Relaxed structures from a DFT study of interstitial H near the interface of amorphous Al2O3 on amorphous In3GaZn2O8

They can include metastable forms and reference structures, such as a clean host or a free molecule. Learned potentials proposed many of the starting structures, and made any amorphous part.

A periodic cell (Al52Ga10HIn30O158Zn20, net moment 1 μB), relaxed in r2SCAN:
271
Lattice="11 0 0 0 11 0 0 0 26.1985" pbc="T T T"
O 7.541 9.483 0.234
O 0.328 10.07 0.198
In 8.217 3.528 0.417
In 2.555 3.746 0.649
O 5.525 7.169 0.6
Zn 6.946 0.249 0.809
Zn 3.594 0.342 0.773
O 9.225 5.191 0.988
Ga 5.722 5.282 1.042
O 5.972 3.192 1.141
In 3.452 7.46 1.101
O 1.302 7.736 1.147
In 9.393 9.107 1.083
O 3.849 5.223 1.413
In 0.094 6.021 1.425
Zn 0.04 2.413 1.63
O 9.171 2.243 1.709
O 3.267 9.673 1.728
O 3.284 2.035 1.907
Zn 1.332 9.72 1.958
O 1.032 3.977 2.262
O 5.85 0.116 2.413
O 9.45 7.491 2.407
O 0.858 0.788 2.565
O 8.858 10.525 2.568
O 6.53 5.639 2.736
Zn 8.463 5.73 2.706
In 5.329 2.12 2.79
O 3.929 7.264 3.159
Zn 4.13 5.195 3.421
Ga 10.323 0.089 3.526
Ga 2.336 1.538 3.475
Zn 8.87 2.73 3.54
O 0.575 6.509 3.61
O 0.247 9.437 3.635
In 4.284 9.453 3.564
O 7.161 1.967 3.934
O 9.444 4.511 4.003
Ga 10.204 7.734 4.121
In 7.266 10.702 4.141
O 4.712 3.527 4.196
O 6.162 8.922 4.186
O 3.552 0.369 4.266
In 0.65 4.432 4.314
Zn 2.315 7.124 4.302
O 10.054 1.514 4.613
In 6.429 6.89 4.566
O 2.655 5.288 4.821
O 1.771 2.575 4.895
O 8.555 7.131 5.015
O 2.956 8.719 5.226
Zn 1.191 9.497 5.377
In 6.311 2.874 5.624
O 8.859 10.168 5.563
O 6.858 4.99 5.668
O 10.868 8.094 5.904
Zn 4.304 0.492 6.043
O 6.34 0.488 5.975
In 8.964 5 6.054
In 3.137 3.892 6.195
O 0.113 4.83 6.311
O 5.172 6.936 6.267
In 9.168 1.045 6.478
Zn 1.178 1.593 6.535
O 4.502 2.367 6.603
O 8.144 2.952 6.743
In 8.897 8.414 6.843
O 1.218 10.657 6.872
Zn 0.399 6.558 7.069
In 3.893 8.249 7.127
Zn 5.876 5.48 7.302
O 10.623 1.937 7.574
O 4.303 10.299 7.625
O 9.376 6.428 7.662
O 2.116 2.848 7.762
O 1.797 7.746 7.889
O 7.178 8.75 7.981
In 6.443 10.761 7.986
O 4.184 4.71 8.063
Ga 0.95 9.464 8.218
O 8.366 0.558 8.395
In 4.002 2.543 8.691
In 7.776 2.773 8.835
O 10.199 9.158 8.808
O 5.939 1.704 8.892
O 6.847 4.819 8.908
In 0.379 3.021 9.122
Zn 8.644 5.612 9.253
O 4.393 8.016 9.255
O 9.443 3.862 9.773
Zn 2.299 7.474 9.816
In 3.963 10.104 9.849
In 6.585 8.174 9.901
O 1.834 9.65 9.85
In 4.857 5.218 10.017
O 3.286 1.1 10.058
In 9.295 0.092 10.186
O 6.071 10.223 10.23
O 1.81 3.739 10.446
O 8.53 7.209 10.426
Ga 10.185 8.056 10.353
O 10.889 1.364 10.472
Zn 1.527 0.416 10.677
O 4.66 3.27 10.723
O 0.548 6.893 10.671
Zn 5.931 1.576 10.888
O 7.92 1.679 10.853
O 3.224 6.281 11.061
O 6.053 6.482 11.158
O 9.897 9.522 11.536
Ga 3.053 2.755 11.556
In 9.096 3.017 11.847
In 1.44 5.301 11.861
O 3.755 9.527 12.008
Zn 7.869 6.468 12.168
In 4.516 7.461 12.269
O 2.091 1.336 12.364
O 10.911 3.704 12.562
O 5.304 1.231 12.689
O 8.053 4.625 12.716
O 6.269 8.553 12.688
Zn 5.561 10.342 12.739
O 2.861 4.056 12.895
Ga 0.577 1.913 13.144
O 9.873 1.299 13.226
Ga 9.915 9.02 13.313
O 8.726 7.6 13.543
In 2.497 9.395 13.629
O 0.624 8.475 13.827
O 0.719 5.729 13.909
O 3.418 7.461 13.985
Ga 5.908 2.038 14.199
O 5.692 3.893 14.233
Al 7.514 4.223 14.348
Al 10.926 4.242 14.282
Zn 3.874 4.5 14.358
H 2.135 0.778 14.462
O 7.711 2.428 14.497
O 1.507 0.049 14.582
In 7.121 8.513 14.594
O 6.353 10.463 14.666
O 0.871 2.83 14.751
Al 0.711 7.103 14.946
O 9.435 9.943 14.867
In 9.173 1.076 15.22
O 9.442 4.466 15.213
O 7.277 5.699 15.407
O 3.079 9.335 15.704
Al 3.644 7.592 15.839
O 5.24 1.568 15.923
O 4.052 5.741 15.916
O 10.213 7.254 15.912
O 5.612 7.671 15.946
Al 8.937 6.021 16.053
O 1.918 6.834 16.161
Al 6.147 0.062 16.29
O 2.996 3.503 16.275
Al 9.769 8.963 16.337
Al 5.756 5.849 16.425
Al 1.891 10.47 16.353
Al 1.215 2.611 16.513
O 8.084 8.418 16.633
O 10.388 2.039 16.732
Al 2.365 5.164 16.695
O 7.83 0.385 16.791
O 2.086 1.125 16.875
O 0.312 9.72 16.93
Al 4.528 2.859 16.957
O 0.635 4.324 16.968
O 5.72 4.173 17.239
Al 9.763 3.614 17.33
O 5.487 9.839 17.385
Al 6.528 8.273 17.494
O 8.871 5.199 17.624
O 8.032 2.897 17.797
O 3.829 7.735 17.857
O 6.586 6.417 17.985
Al 7.242 4.447 18.142
O 2.594 10.238 18.197
Al 7.905 1.242 18.333
O 2.519 5.303 18.445
Al 4.09 9.383 18.352
O 4.194 2.035 18.458
Al 2.533 1.146 18.721
Al 0.819 9.632 18.686
O 1.421 2.597 18.758
Al 2.682 6.962 18.955
O 10.199 3.519 19.146
Al 1.078 4.385 19.096
O 6.455 0.628 19.155
O 1.305 8.012 19.156
O 6.803 8.569 19.245
O 10.128 9.122 19.258
O 9.312 0.902 19.358
O 0.021 5.784 19.431
O 0.794 0.238 19.526
Al 10.867 1.872 19.496
Al 7.18 6.837 19.706
O 7.467 4.755 19.886
Al 9.406 5.063 19.915
Al 10.633 7.461 19.906
Al 5.06 1.569 19.973
O 8.894 6.839 20.029
O 4.502 9.378 20.135
Al 6.349 10.021 20.291
Al 9.441 10.376 20.262
O 3.321 0.904 20.402
O 3.397 6.801 20.553
O 1.803 4.331 20.895
O 5.895 6.418 20.872
O 5.889 2.855 20.97
O 7.939 10.241 21.072
O 0.416 1.931 21.239
Al 6.103 4.658 21.324
Al 4.792 7.787 21.31
O 5.535 0.388 21.374
Al 0.931 0.221 21.455
O 2.042 9.841 21.521
Al 3.761 10.502 21.483
O 9.809 4.662 21.603
Al 2.907 5.515 21.647
O 0.114 7.46 21.617
O 10.389 10.429 21.721
O 6.135 8.811 21.96
Al 1.328 3.116 22.088
O 4.326 4.591 22.197
Al 6.485 1.692 22.313
Al 1.662 8.181 22.388
Al 0.066 5.78 22.512
O 3.584 8.303 22.582
O 8.145 2.312 22.684
Al 7.513 9.6 22.662
O 7.148 4.875 22.825
O 1.843 6.324 22.798
O 2.725 2.439 22.998
Al 8.793 4.13 22.965
O 0.588 4.065 23.329
O 3.943 10.934 23.288
O 0.989 0.446 23.407
Al 10.411 10.021 23.423
Al 4.109 3.419 23.511
O 8.94 8.922 23.464
O 6.973 0.101 23.55
O 5.552 2.406 23.68
O 9.756 5.904 23.742
Al 2.617 0.884 23.876
O 0.707 8.832 23.852
O 4.953 6.444 24.048
Al 6.501 5.774 24.23
Al 4.093 7.913 24.213
Al 8.545 1.561 24.267
Al 5.369 10.809 24.35
Al 9.192 7.396 24.413
O 9.807 0.344 24.557
O 9.309 3.374 24.595
O 7.497 7.132 24.832
O 5.336 9.104 24.813
Al 0.04 3.854 24.972
O 3.972 3.395 25.291
O 2.764 8.043 25.338
Al 0.501 0.61 25.368
O 2.318 0.623 25.55
O 7.433 1.795 25.644
Al 5.652 2.589 25.587
O 6.548 4.616 25.567
Al 0.973 8.413 25.619
O 5.153 0.773 25.823
O 10.218 7.778 25.784
Al 6.502 8.227 25.829
O 0.422 2.332 25.859
O 0.996 4.959 25.961

A periodic cell (Al52Ga10HIn30O158Zn20, charge -1), relaxed in r2SCAN:
271
Lattice="11 0 0 0 11 0 0 0 26.1985" pbc="T T T"
O 0.391 10.172 0.217
In 8.31 3.525 0.345
O 7.565 9.492 0.255
In 2.565 3.777 0.628
O 5.591 7.16 0.606
Zn 6.917 0.228 0.849
Zn 3.588 0.383 0.769
O 9.278 5.182 1.03
Ga 5.769 5.273 1.062
In 3.51 7.48 1.102
In 9.42 9.175 1.132
O 6 3.202 1.151
O 1.367 7.811 1.168
O 3.889 5.236 1.42
In 0.115 6.116 1.399
Zn 0.047 2.474 1.608
O 9.18 2.253 1.723
O 3.309 9.72 1.734
O 3.323 2.062 1.914
Zn 1.373 9.775 1.972
O 1.077 3.992 2.254
O 9.467 7.505 2.405
O 5.859 0.107 2.468
O 0.876 0.844 2.576
O 8.864 10.544 2.626
Zn 8.502 5.706 2.744
In 5.365 2.131 2.794
O 6.563 5.645 2.767
O 3.96 7.3 3.158
Zn 4.163 5.205 3.427
Ga 10.362 0.126 3.527
Ga 2.371 1.575 3.472
Zn 8.887 2.694 3.565
O 0.608 6.536 3.576
O 0.269 9.471 3.634
In 4.319 9.488 3.57
O 7.169 1.952 3.969
O 9.473 4.475 4.043
Ga 10.216 7.737 4.115
O 4.745 3.533 4.192
O 6.173 8.928 4.242
In 7.291 10.707 4.227
O 3.548 0.386 4.296
In 0.689 4.473 4.276
Zn 2.342 7.145 4.287
In 6.474 6.885 4.605
O 10.025 1.469 4.675
O 2.706 5.31 4.817
O 1.783 2.616 4.872
O 8.573 7.151 4.997
O 2.956 8.748 5.225
Zn 1.189 9.51 5.402
In 6.291 2.875 5.64
O 6.918 4.982 5.708
O 8.826 10.16 5.681
O 10.881 8.086 5.868
O 6.327 0.48 6.032
Zn 4.313 0.494 6.079
In 9.039 4.826 6.123
In 3.089 3.915 6.237
O 0.221 4.892 6.267
O 5.147 6.879 6.252
Zn 1.109 1.639 6.466
In 9.213 0.988 6.623
O 4.48 2.387 6.608
O 8.055 2.879 6.801
In 8.912 8.346 6.853
O 1.032 10.715 6.868
Zn 0.422 6.593 7.062
In 3.892 8.225 7.112
O 10.545 2.361 7.293
Zn 5.865 5.436 7.312
O 9.367 6.315 7.641
O 4.303 10.273 7.637
O 2.11 2.77 7.757
O 1.812 7.777 7.854
O 7.146 8.709 7.92
In 6.496 10.741 8.039
O 4.134 4.704 8.063
Ga 0.905 9.508 8.236
O 8.415 0.546 8.575
O 10.202 8.929 8.643
In 3.957 2.489 8.706
O 5.888 1.647 8.926
In 7.718 2.719 8.895
O 6.782 4.78 8.94
In 0.347 2.935 9.087
Zn 8.618 5.513 9.235
O 4.389 7.947 9.204
O 0.017 0.969 9.81
O 9.409 3.771 9.779
Zn 2.193 7.47 9.818
In 6.529 8.09 9.805
O 1.834 9.563 9.843
In 3.959 10.043 9.842
In 4.727 5.212 10.031
O 3.306 1.03 10.097
Ga 10.094 7.98 10.233
O 8.436 7.138 10.341
O 6.067 10.113 10.251
O 1.727 3.692 10.427
In 9.275 0.264 10.598
O 0.45 6.825 10.62
Zn 1.534 0.341 10.719
O 4.53 3.26 10.713
Zn 5.801 1.663 10.927
O 7.783 1.776 10.94
O 3.125 6.296 11.067
O 5.94 6.498 11.132
O 9.816 9.387 11.47
Ga 2.896 2.701 11.589
In 9.049 3.099 11.919
In 1.353 5.258 11.878
O 3.73 9.478 11.982
Zn 7.746 6.413 12.086
O 1.898 1.303 12.337
In 4.457 7.441 12.308
O 10.758 3.973 12.535
O 7.78 4.593 12.607
O 9.892 1.147 12.675
O 5.165 1.163 12.679
Zn 5.571 10.305 12.664
O 6.215 8.523 12.791
O 2.858 4.046 12.859
Ga 9.936 8.709 13.195
O 8.686 7.373 13.465
Ga 0.552 1.305 13.619
In 2.45 9.422 13.613
O 0.652 8.245 13.663
O 3.381 7.485 14.019
Ga 5.768 2.074 14.125
O 0.959 5.554 14.12
O 7.612 2.398 14.196
O 5.595 3.908 14.304
Al 7.444 4.222 14.293
Al 10.94 4.155 14.268
Zn 3.749 4.512 14.401
O 1.272 10.853 14.518
In 7.212 8.481 14.599
O 6.612 10.579 14.629
O 9.324 9.643 14.679
In 8.709 0.736 14.836
O 0.775 2.72 14.811
O 9.361 4.42 15.034
Al 0.775 7.035 14.956
H 10.297 1.102 15.309
O 7.251 5.695 15.381
O 3.106 9.411 15.679
O 10.21 7.195 15.829
O 5.211 1.575 15.869
O 4.035 5.792 15.939
Al 8.963 5.923 15.936
Al 3.646 7.654 15.863
O 5.639 7.705 15.945
Al 1.828 10.531 16.218
Al 6.127 0.091 16.27
O 2.989 3.554 16.276
O 1.924 6.943 16.253
Al 9.794 8.906 16.264
Al 5.753 5.871 16.421
Al 1.225 2.64 16.602
Al 2.319 5.219 16.708
O 8.107 8.473 16.656
O 7.77 0.434 16.8
O 2.117 1.137 16.846
Al 4.539 2.893 16.918
O 0.613 4.389 16.92
O 0.303 9.682 16.892
O 5.749 4.191 17.24
O 10.617 2.069 17.344
O 5.498 9.868 17.366
Al 9.832 3.643 17.504
O 8.901 5.207 17.549
Al 6.55 8.301 17.493
O 8.083 2.929 17.871
O 3.878 7.776 17.876
O 6.617 6.435 17.987
Al 7.286 4.49 18.134
O 2.614 10.262 18.196
Al 7.943 1.253 18.332
O 4.264 2.024 18.406
Al 4.108 9.431 18.353
O 2.517 5.35 18.459
Al 0.847 9.654 18.633
Al 2.581 1.162 18.682
O 1.588 2.694 18.799
Al 2.713 7.004 18.957
O 6.497 0.627 19.196
Al 10.898 1.889 19.233
Al 1.14 4.422 19.217
O 1.351 8.062 19.19
O 6.827 8.594 19.25
O 10.265 3.627 19.301
O 10.175 9.157 19.293
O 9.305 0.924 19.405
O 0.828 0.273 19.462
O 0.074 5.84 19.532
Al 7.226 6.864 19.701
Al 5.093 1.579 19.933
O 7.518 4.806 19.896
Al 9.463 5.124 20.047
Al 10.686 7.522 19.956
O 8.932 6.888 20.08
O 4.546 9.414 20.151
Al 6.397 10.046 20.304
Al 9.471 10.413 20.276
O 3.389 0.917 20.373
O 3.448 6.83 20.555
O 5.907 2.896 20.935
O 1.862 4.386 20.949
O 5.939 6.454 20.88
O 7.979 10.234 21.107
O 0.475 1.97 21.168
Al 6.129 4.703 21.311
Al 4.831 7.828 21.298
Al 0.95 0.279 21.351
O 5.574 0.416 21.417
Al 3.796 10.538 21.493
O 2.074 9.919 21.557
Al 2.97 5.563 21.676
O 0.174 7.503 21.668
O 10.438 10.473 21.724
O 9.786 4.752 21.758
O 6.173 8.822 21.988
Al 1.368 3.116 22.076
O 4.379 4.615 22.215
Al 6.453 1.759 22.257
Al 1.714 8.233 22.415
Al 0.17 5.822 22.592
O 3.634 8.355 22.583
O 8.139 2.215 22.702
Al 7.582 9.553 22.675
O 7.172 4.836 22.827
O 1.943 6.388 22.835
Al 8.742 3.947 22.934
O 2.78 2.428 22.967
O 0.699 4.096 23.329
O 3.966 10.947 23.32
Al 10.509 10.083 23.427
O 0.97 0.494 23.465
Al 4.135 3.424 23.51
O 9.033 8.936 23.476
O 7.047 0.034 23.641
O 5.582 2.401 23.681
Al 2.621 0.9 23.875
O 0.78 8.883 23.888
O 10.124 6.026 23.99
O 5.035 6.478 24.048
Al 8.367 1.276 24.24
Al 6.571 5.774 24.236
Al 4.14 7.925 24.208
Al 5.388 10.802 24.374
Al 9.313 7.452 24.473
O 9.802 0.334 24.591
O 9.305 3.538 24.581
O 7.593 7.131 24.824
O 5.383 9.102 24.831
Al 0.012 4.075 24.935
O 4.011 3.422 25.289
Al 0.499 0.733 25.369
O 2.828 8.087 25.354
O 2.332 0.768 25.566
Al 5.679 2.611 25.605
O 6.589 4.617 25.576
O 7.444 1.789 25.657
Al 1.034 8.503 25.652
O 5.179 0.779 25.842
O 0.388 2.47 25.837
Al 6.563 8.214 25.823
O 10.266 7.893 25.879
O 1.065 5.059 25.982

A periodic cell (Al52Ga10HIn30O158Zn20, charge -1), relaxed in r2SCAN:
271
Lattice="11 0 0 0 11 0 0 0 26.1985" pbc="T T T"
O 7.562 9.479 0.227
O 0.344 10.066 0.198
In 8.246 3.525 0.395
In 2.567 3.74 0.646
O 5.556 7.17 0.622
Zn 6.979 0.244 0.816
Zn 3.616 0.33 0.767
O 9.235 5.177 1.022
Ga 5.744 5.277 1.048
O 5.986 3.189 1.142
In 3.476 7.451 1.1
O 1.326 7.735 1.148
In 9.415 9.105 1.063
O 3.866 5.217 1.413
In 0.098 6.031 1.409
Zn 0.051 2.403 1.627
O 9.182 2.231 1.695
O 3.284 9.669 1.73
O 3.301 2.025 1.903
Zn 1.349 9.719 1.955
O 1.05 3.958 2.259
O 5.868 0.101 2.412
O 9.472 7.485 2.378
O 0.875 0.779 2.561
O 8.859 10.512 2.55
O 6.54 5.635 2.747
Zn 8.476 5.724 2.739
In 5.343 2.108 2.78
O 3.936 7.256 3.16
Zn 4.138 5.182 3.426
Ga 10.325 0.077 3.508
Ga 2.353 1.534 3.47
Zn 8.868 2.72 3.523
O 0.583 6.494 3.591
O 0.255 9.433 3.621
In 4.286 9.444 3.567
O 7.161 1.961 3.93
O 9.451 4.488 4.022
Ga 10.21 7.723 4.097
In 7.274 10.699 4.146
O 4.726 3.514 4.181
O 6.156 8.923 4.212
O 3.572 0.367 4.262
In 0.656 4.419 4.306
Zn 2.316 7.104 4.295
O 10.032 1.496 4.58
In 6.436 6.884 4.575
O 2.666 5.267 4.816
O 1.781 2.565 4.883
O 8.556 7.136 4.961
O 2.931 8.719 5.203
Zn 1.17 9.495 5.387
O 8.871 10.171 5.546
In 6.302 2.884 5.616
O 6.876 5.001 5.667
O 10.861 8.086 5.869
Zn 4.337 0.483 6.04
O 6.37 0.492 5.985
In 8.984 4.931 6.092
In 3.104 3.888 6.231
O 5.104 6.878 6.215
O 0.147 4.861 6.289
In 9.159 1.046 6.476
Zn 1.185 1.573 6.526
O 4.503 2.362 6.594
O 8.092 2.94 6.741
In 8.902 8.403 6.808
O 1.151 10.653 6.883
Zn 0.383 6.574 7.069
In 3.877 8.236 7.093
O 10.593 2.159 7.345
Zn 5.859 5.471 7.297
O 9.355 6.429 7.619
O 4.335 10.266 7.581
O 2.124 2.795 7.771
O 1.777 7.751 7.857
O 7.146 8.705 7.867
O 4.15 4.688 8.037
In 6.469 10.748 7.998
Ga 0.922 9.467 8.246
O 8.389 0.547 8.402
In 4.009 2.48 8.688
O 10.169 9.109 8.767
O 5.986 1.723 8.927
In 7.817 2.81 8.873
O 6.799 4.853 8.896
In 0.316 3.018 9.068
Zn 8.637 5.618 9.244
O 4.39 7.957 9.168
O 9.462 3.915 9.57
Zn 2.208 7.484 9.814
In 6.549 8.061 9.767
O 1.855 9.568 9.849
O 3.35 0.965 9.942
In 4.009 10.015 9.859
In 4.72 5.217 10.002
O 10.978 1.172 10.072
In 9.264 0.133 10.245
O 6.138 10.102 10.152
Ga 10.092 8.076 10.345
O 1.7 3.815 10.399
O 8.454 7.205 10.407
Zn 1.591 0.406 10.6
O 0.442 6.906 10.623
O 4.529 3.253 10.715
Zn 5.943 1.654 10.887
O 8.014 1.76 10.879
O 3.121 6.319 11.042
O 5.945 6.475 11.078
O 9.826 9.524 11.539
Ga 2.877 2.897 11.563
In 1.241 5.342 11.855
O 3.816 9.499 12.015
O 2.041 1.381 12.214
Zn 7.769 6.508 12.19
In 4.473 7.416 12.288
In 8.94 2.871 12.351
O 5.698 1.1 12.64
O 10.655 3.968 12.554
O 7.758 4.67 12.706
O 6.301 8.388 12.73
Zn 5.703 10.228 12.737
O 2.8 4.214 12.835
O 10.076 1.206 13.29
Ga 9.948 9.004 13.335
O 8.77 7.568 13.543
Ga 0.877 1.432 13.6
In 2.529 9.441 13.655
O 0.653 8.41 13.769
O 0.847 5.702 14.004
O 3.429 7.502 14.025
H 3.498 1.794 14.103
Ga 5.039 1.935 14.131
O 7.942 2.551 14.318
O 5.476 3.756 14.294
Al 7.192 4.147 14.282
Al 10.97 4.228 14.256
Zn 3.683 4.496 14.423
In 7.172 8.451 14.634
O 1.422 10.958 14.555
O 6.314 10.33 14.702
O 0.968 2.866 14.756
O 9.414 9.922 14.873
Al 0.741 7.105 14.98
In 9.16 1.106 15.231
O 9.687 4.474 15.437
O 7.278 5.573 15.443
O 3.101 9.369 15.745
O 4.053 5.764 15.944
O 10.22 7.263 15.918
Al 3.657 7.623 15.872
O 5.334 1.562 16.01
O 5.642 7.647 15.98
Al 8.968 5.98 16.067
O 1.933 6.875 16.232
Al 6.191 0.045 16.273
O 3.042 3.525 16.32
Al 1.863 10.528 16.261
Al 9.78 8.967 16.352
Al 1.275 2.634 16.531
Al 5.756 5.846 16.474
O 10.449 2.05 16.729
O 8.104 8.406 16.671
O 7.872 0.376 16.79
Al 2.405 5.197 16.755
O 2.109 1.135 16.892
O 0.325 9.733 16.935
Al 4.576 2.852 16.988
O 0.742 4.324 17.089
Al 9.816 3.663 17.253
O 5.723 4.187 17.302
O 5.534 9.848 17.418
Al 6.544 8.274 17.522
O 8.892 5.236 17.693
O 8.062 2.91 17.757
O 3.866 7.76 17.887
O 6.599 6.425 18.019
Al 7.276 4.448 18.152
O 2.616 10.267 18.247
Al 7.931 1.264 18.319
Al 4.11 9.417 18.349
O 4.21 2.043 18.49
O 2.588 5.324 18.501
Al 2.561 1.141 18.73
Al 0.852 9.643 18.672
O 1.463 2.584 18.82
Al 2.715 6.99 18.979
O 10.222 3.526 19.125
Al 1.108 4.387 19.071
O 6.491 0.653 19.173
O 1.334 8.031 19.181
O 6.836 8.575 19.275
O 10.149 9.121 19.256
O 9.326 0.917 19.359
O 0.063 5.794 19.445
O 0.784 0.23 19.548
Al 10.884 1.888 19.491
Al 7.213 6.841 19.722
O 7.481 4.748 19.905
Al 9.44 5.064 19.88
Al 10.659 7.469 19.91
Al 5.079 1.577 19.986
O 8.924 6.838 20.054
O 4.538 9.395 20.151
Al 6.384 10.044 20.284
Al 9.476 10.388 20.251
O 3.34 0.912 20.435
O 3.427 6.826 20.58
O 1.825 4.344 20.912
O 5.928 6.432 20.898
O 5.899 2.867 20.986
O 7.972 10.249 21.075
O 0.422 1.93 21.256
Al 6.136 4.669 21.321
Al 4.827 7.808 21.315
Al 0.95 0.222 21.438
O 5.569 0.398 21.391
O 2.067 9.849 21.547
Al 3.786 10.505 21.491
O 9.832 4.66 21.59
O 0.14 7.466 21.626
Al 2.933 5.524 21.651
O 10.411 10.428 21.727
O 6.161 8.822 21.997
Al 1.351 3.117 22.08
O 4.351 4.603 22.216
Al 6.504 1.711 22.307
Al 1.69 8.18 22.389
Al 0.093 5.776 22.492
O 3.614 8.311 22.596
O 8.165 2.31 22.684
Al 7.553 9.607 22.66
O 7.174 4.87 22.834
O 1.869 6.328 22.809
O 2.743 2.434 23.007
Al 8.823 4.125 22.953
O 0.612 4.061 23.328
O 3.973 10.936 23.3
O 1 0.44 23.431
Al 10.446 10.024 23.423
Al 4.127 3.416 23.511
O 8.972 8.922 23.472
O 7.021 0.106 23.573
O 5.574 2.404 23.691
O 9.788 5.898 23.737
Al 2.636 0.876 23.877
O 0.736 8.83 23.86
O 4.981 6.448 24.089
Al 6.53 5.771 24.234
Al 4.12 7.917 24.219
Al 8.536 1.524 24.257
Al 9.223 7.39 24.402
Al 5.403 10.808 24.352
O 9.82 0.337 24.568
O 9.328 3.373 24.596
O 7.53 7.126 24.839
O 5.356 9.107 24.83
Al 0.058 3.85 24.963
O 3.99 3.392 25.296
O 2.792 8.043 25.348
Al 0.52 0.61 25.36
O 2.339 0.618 25.555
O 7.449 1.791 25.649
Al 5.668 2.583 25.591
O 6.574 4.619 25.578
Al 0.999 8.409 25.617
O 5.177 0.768 25.83
O 10.248 7.76 25.783
Al 6.525 8.218 25.828
O 0.449 2.333 25.86
O 1.006 4.957 25.963
